Relaxed structures from a DFT study of the gas-phase abstraction MoF6 + CH3 → MoF5 + CH3F

They can include metastable forms and fragments. Learned potentials proposed many of the starting structures.

The products' complex (1 C, 6 F, 3 H and 1 Mo atoms, doublet), relaxed in ωB97X-D3(BJ):
11
pbc="F F F"
Mo 0.726 -0.524 1.054
F -1.113 -0.032 -0.211
F -0.084 -2.124 0.831
F 1.64 -0.763 -0.575
F 0.849 1.276 0.808
F -0.246 -0.227 2.621
F 2.22 -0.914 2.014
C -1.013 0.705 -1.432
H -0.18 0.275 -2.003
H -1.975 0.576 -1.942
H -0.825 1.751 -1.164
